Relaxed structures from a DFT study of gaseous PBr2; name: phosphorus dibromide

They can include metastable forms and fragments. An ion may have rearranged or come apart. Learned potentials proposed many of the starting structures.

The neutral form of PBr2 (2 Br and 1 P atoms, doublet), relaxed in ωB97X-D3(BJ):
3
pbc="F F F"
P -0.384 0.514 -0.658
Br -1.051 0.186 1.4
Br 1.435 -0.7 -0.742

The cation of PBr2 (2 Br and 1 P atoms, charge +1, singlet), relaxed in ωB97X-D3(BJ):
3
pbc="F F F"
P -0.343 0.479 -0.6
Br -1.053 0.198 1.349
Br 1.396 -0.676 -0.749

The anion of PBr2 (2 Br and 1 P atoms, charge -1, singlet), relaxed in ωB97X-D3(BJ):
3
pbc="F F F"
P 0.627 -0.703 0.318
Br -1.1 -0.819 -1.196
Br 0.473 1.522 0.878
